Relaxed surfaces of NiPtGe2 (P21/m)

Miller indices refer to the conventional cell with roughly a = 5.6 Å, b = 3.6 Å, c = 6.1 Å, beta = 90.2°. A slab's termination, or an adsorbate's site, needn't be the most stable one. Unless it was free, the lattice is the bulk crystal's, which may come from another functional.

A (11-1) slab with H added as an adsorbate (12 Ge, 1 H, 6 Ni and 6 Pt atoms), relaxed in RPBE with the first 15 atoms held:
25
Lattice="6.6598 0 0 -2.0325 6.8706 0 0 0 22.1624" pbc="T T F"
Ge 2.535 4.629 6.605
Ni 4.811 5.125 6.627
Ge 0.223 0.513 6.866
Ge 4.273 1.307 7.019
Pt 0.623 6.244 7.129
Pt 1.868 2.292 7.256
Ge -0.162 3.765 7.491
Ni 4.125 3.391 8.342
Ni 3.095 6.244 8.496
Pt 0.795 0.588 9.599
Ge 0.779 5.879 9.585
Ge 4.949 1.443 9.848
Ge 2.286 2.655 9.814
Pt -0.22 3.51 10.064
Ge 4.423 5.09 10.078
Ni 2.147 4.766 11.161
Ni 3.12 0.68 11.355
Ge 0.758 0.345 12.121
Pt 5.401 1.792 12.397
Ge 3.022 2.782 12.641
Pt 4.526 4.772 12.62
Ge 0.496 3.493 12.704
Ni 0.313 5.751 13.053
Ge 2.584 6.362 13.113
H -0.978 5.152 13.916

A (11-1) slab with H added as an adsorbate (12 Ge, 1 H, 6 Ni and 6 Pt atoms), relaxed in RPBE with the first 15 atoms held:
25
Lattice="6.6598 0 0 -2.0325 6.8706 0 0 0 22.1624" pbc="T T F"
Ge 2.535 4.629 6.605
Ni 4.811 5.125 6.627
Ge 0.223 0.513 6.866
Ge 4.273 1.307 7.019
Pt 0.623 6.244 7.129
Pt 1.868 2.292 7.256
Ge -0.162 3.765 7.491
Ni 4.125 3.391 8.342
Ni 3.095 6.244 8.496
Pt 0.795 0.588 9.599
Ge 0.779 5.879 9.585
Ge 4.949 1.443 9.848
Ge 2.286 2.655 9.814
Pt -0.22 3.51 10.064
Ge 4.423 5.09 10.078
Ni 2.115 4.724 11.152
Ni 3.126 0.691 11.34
Ge 0.808 0.357 12.194
Pt 5.414 1.826 12.41
Ge 2.994 2.796 12.635
Pt 4.594 4.74 12.551
Ge 0.367 3.649 12.767
Ge 2.673 6.358 12.924
Ni 0.4 5.883 13.256
H 1.62 5.984 14.319

A (11-1) slab with H added as an adsorbate (12 Ge, 1 H, 6 Ni and 6 Pt atoms), relaxed in RPBE with the first 15 atoms held:
25
Lattice="6.6598 0 0 -2.0325 6.8706 0 0 0 22.1624" pbc="T T F"
Ge 2.535 4.629 6.605
Ni 4.811 5.125 6.627
Ge 0.223 0.513 6.866
Ge 4.273 1.307 7.019
Pt 0.623 6.244 7.129
Pt 1.868 2.292 7.256
Ge -0.162 3.765 7.491
Ni 4.125 3.391 8.342
Ni 3.095 6.244 8.496
Pt 0.795 0.588 9.599
Ge 0.779 5.879 9.585
Ge 4.949 1.443 9.848
Ge 2.286 2.655 9.814
Pt -0.22 3.51 10.064
Ge 4.423 5.09 10.078
Ni 2.125 4.736 11.128
Ni 3.129 0.67 11.374
Ge 0.78 0.272 12.159
Pt 5.428 1.792 12.421
Pt 4.591 4.708 12.528
Ge 2.998 2.781 12.611
Ge 0.437 3.561 12.777
Ge 2.672 6.336 13.021
Ni 0.428 5.797 13.174
H 0.54 4.8 14.34

A (11-1) slab with CO added as an adsorbate (1 C, 12 Ge, 6 Ni, 1 O and 6 Pt atoms), relaxed in RPBE with the first 15 atoms held:
26
Lattice="6.6598 0 0 -2.0325 6.8706 0 0 0 22.1624" pbc="T T F"
Ge 2.535 4.629 6.605
Ni 4.811 5.125 6.627
Ge 0.223 0.513 6.866
Ge 4.273 1.307 7.019
Pt 0.623 6.244 7.129
Pt 1.868 2.292 7.256
Ge -0.162 3.765 7.491
Ni 4.125 3.391 8.342
Ni 3.095 6.244 8.496
Pt 0.795 0.588 9.599
Ge 0.779 5.879 9.585
Ge 4.949 1.443 9.848
Ge 2.286 2.655 9.814
Pt -0.22 3.51 10.064
Ge 4.423 5.09 10.078
Ni 3.153 0.653 11.347
Ni 2.048 4.767 11.261
Ge 0.833 0.316 12.198
Pt 5.454 1.823 12.393
Pt 4.596 4.706 12.525
Ge 3.012 2.757 12.631
Ge 0.366 3.675 12.716
Ge 2.739 6.382 13.013
Ni 0.467 5.936 13.373
C 0.326 6.053 15.143
O 0.228 6.127 16.293

A (11-1) slab (12 Ge, 6 Ni and 6 Pt atoms), relaxed in RPBE with the first 15 atoms held:
24
Lattice="6.6598 0 0 -2.0325 6.8706 0 0 0 22.1624" pbc="T T F"
Ge 2.535 4.629 6.605
Ni 4.811 5.125 6.627
Ge 0.223 0.513 6.866
Ge 4.273 1.307 7.019
Pt 0.623 6.244 7.129
Pt 1.868 2.292 7.256
Ge -0.162 3.765 7.491
Ni 4.125 3.391 8.342
Ni 3.095 6.244 8.496
Pt 0.795 0.588 9.599
Ge 0.779 5.879 9.585
Ge 4.949 1.443 9.848
Ge 2.286 2.655 9.814
Pt -0.22 3.51 10.064
Ge 4.423 5.09 10.078
Ni 2.103 4.725 11.171
Ni 3.106 0.71 11.318
Ge 0.732 0.331 12.167
Pt 5.361 1.802 12.412
Pt 4.576 4.721 12.533
Ge 2.955 2.796 12.641
Ge 0.344 3.579 12.821
Ni 0.39 5.841 13.026
Ge 2.665 6.335 13.069
